Relaxed point defects in Fe7Ni2 (P-3m1)

Each is one defect in a periodic cell, named by the atoms that it adds and removes. Nearby atoms may have rearranged, and its site needn't be the most stable one. Unless it was free, the lattice is the bulk crystal's, which may come from another functional.

One Fe vacancy (Fe62Ni18, net moment 189.3 μB), relaxed in r2SCAN:
80
Lattice="6.0519 -3.4941 -7.4094 0 6.9882 -7.4094 6.0519 3.4941 7.4094" pbc="T T T"
Fe 6.052 3.494 -12.431
Fe 6.052 1.167 -10.705
Fe 4.037 4.657 -10.705
Fe 8.067 4.657 -10.705
Fe 6.052 3.494 -9.899
Ni 6.052 -1.14 -9.064
Ni 2.039 5.811 -9.064
Ni 10.065 5.811 -9.064
Ni 4.035 2.33 -9.048
Ni 8.069 2.33 -9.048
Ni 6.052 5.823 -9.048
Fe 6.052 1.164 -8.225
Fe 4.034 4.659 -8.225
Fe 8.07 4.659 -8.225
Fe 4.046 -0.02 -7.409
Fe 2.005 3.515 -7.409
Fe 6.052 3.494 -7.416
Fe 6.052 -1.247 -6.615
Fe 4.033 2.328 -6.594
Fe 8.071 2.328 -6.594
Fe 6.052 5.825 -6.594
Fe 1.946 5.864 -6.615
Fe 10.157 5.864 -6.615
Ni 6.052 1.151 -5.78
Ni 4.023 4.666 -5.78
Ni 8.081 4.666 -5.78
Fe 4.038 0.003 -4.938
Fe 8.066 0.003 -4.938
Fe 2.021 3.495 -4.938
Fe 6.052 3.494 -4.944
Fe 10.083 3.495 -4.938
Fe 4.035 6.984 -4.938
Fe 8.069 6.984 -4.938
Fe 6.052 -1.172 -4.132
Fe 4.034 2.329 -4.117
Fe 8.07 2.329 -4.117
Fe 2.011 5.827 -4.132
Fe 6.052 5.825 -4.117
Fe 10.093 5.827 -4.132
Fe 2.011 1.161 -3.277
Fe 6.052 1.164 -3.293
Fe 10.093 1.161 -3.277
Fe 4.034 4.659 -3.293
Fe 8.07 4.659 -3.293
Fe 6.052 8.16 -3.277
Fe 4.035 0.004 -2.472
Fe 8.069 0.004 -2.472
Fe 2.021 3.493 -2.472
Fe 6.052 3.494 -2.465
Fe 10.083 3.493 -2.472
Fe 4.038 6.986 -2.472
Fe 8.066 6.986 -2.472
Ni 4.023 2.322 -1.629
Ni 8.081 2.322 -1.629
Ni 6.052 5.837 -1.629
Fe 1.946 1.124 -0.794
Fe 10.157 1.124 -0.794
Fe 6.052 1.163 -0.816
Fe 4.033 4.66 -0.816
Fe 8.071 4.66 -0.816
Fe 6.052 8.235 -0.794
Fe 4.011 0 0
Fe 8.093 0 0
Fe 2.005 3.474 0
Fe 6.052 3.494 0.007
Fe 4.046 7.009 0
Fe 4.034 2.329 0.815
Fe 8.07 2.329 0.815
Fe 6.052 5.824 0.815
Ni 6.052 1.166 1.638
Ni 4.035 4.658 1.638
Ni 8.069 4.658 1.638
Ni 2.039 1.177 1.655
Ni 10.065 1.177 1.655
Ni 6.052 8.128 1.655
Fe 6.052 3.494 2.49
Fe 4.037 2.331 3.296
Fe 8.067 2.331 3.296
Fe 6.052 5.821 3.296
Fe 6.052 3.494 5.021

One Ni vacancy (Fe63Ni17, net moment 190.6 μB), relaxed in r2SCAN:
80
Lattice="6.0519 -3.4941 -7.4094 0 6.9882 -7.4094 6.0519 3.4941 7.4094" pbc="T T T"
Fe 6.052 3.583 -12.316
Fe 4.102 4.698 -10.765
Fe 8.002 4.698 -10.765
Fe 6.052 1.161 -10.716
Fe 6.052 3.46 -9.87
Fe 6.052 5.824 -9.17
Ni 4.03 2.328 -9.058
Ni 8.074 2.328 -9.058
Ni 2.013 5.82 -9.058
Ni 10.09 5.82 -9.058
Ni 6.052 -1.165 -9.037
Fe 4.05 4.668 -8.26
Fe 8.053 4.668 -8.26
Fe 6.052 1.154 -8.24
Fe 6.052 -3.481 -7.405
Fe 4.046 -0.007 -7.405
Fe 8.058 -0.007 -7.405
Fe 6.052 3.491 -7.42
Fe 4.029 2.327 -6.605
Fe 8.074 2.327 -6.605
Fe 2.012 5.82 -6.605
Fe 6.052 5.824 -6.632
Fe 10.091 5.82 -6.605
Fe 6.052 -1.165 -6.51
Ni 6.052 1.186 -5.806
Ni 4.036 4.66 -5.793
Ni 8.067 4.66 -5.793
Fe 4.111 -0.044 -4.907
Fe 7.992 -0.044 -4.907
Fe 2.019 3.495 -4.947
Fe 6.052 3.495 -4.946
Fe 10.084 3.495 -4.947
Fe 4.035 6.988 -4.946
Fe 8.068 6.988 -4.946
Fe 4.038 2.315 -4.132
Fe 8.066 2.315 -4.132
Fe 2.006 5.834 -4.132
Fe 6.052 5.824 -4.143
Fe 10.097 5.834 -4.132
Fe 6.052 1.087 -3.355
Fe 2.014 1.167 -3.307
Fe 10.09 1.167 -3.307
Fe 4.034 4.658 -3.311
Fe 8.07 4.658 -3.311
Fe 6.052 8.154 -3.311
Fe 4.005 0.017 -2.461
Fe 8.098 0.017 -2.461
Fe 2.018 3.494 -2.481
Fe 6.052 3.484 -2.491
Fe 10.086 3.494 -2.481
Fe 4.025 6.993 -2.491
Fe 8.078 6.993 -2.491
Ni 6.052 5.824 -1.659
Ni 4.035 2.334 -1.649
Ni 8.068 2.334 -1.649
Fe 6.052 1.146 -0.851
Fe 2.007 1.17 -0.831
Fe 10.096 1.17 -0.831
Fe 4.037 4.66 -0.827
Fe 8.066 4.66 -0.827
Fe 6.052 8.15 -0.827
Fe 4.032 0.002 -0.01
Fe 8.072 0.002 -0.01
Fe 6.052 3.493 -0.014
Fe 4.033 6.989 -0.014
Fe 8.07 6.989 -0.014
Fe 4.035 2.335 0.805
Fe 8.069 2.335 0.805
Fe 6.052 5.824 0.811
Ni 2.036 1.154 1.603
Ni 6.052 1.163 1.616
Ni 10.068 1.154 1.603
Ni 4.019 4.65 1.63
Ni 8.084 4.65 1.63
Ni 6.052 8.171 1.63
Fe 6.052 3.491 2.462
Fe 4.02 2.334 3.278
Fe 8.083 2.334 3.278
Fe 6.052 5.824 3.284
Fe 6.052 3.494 4.929
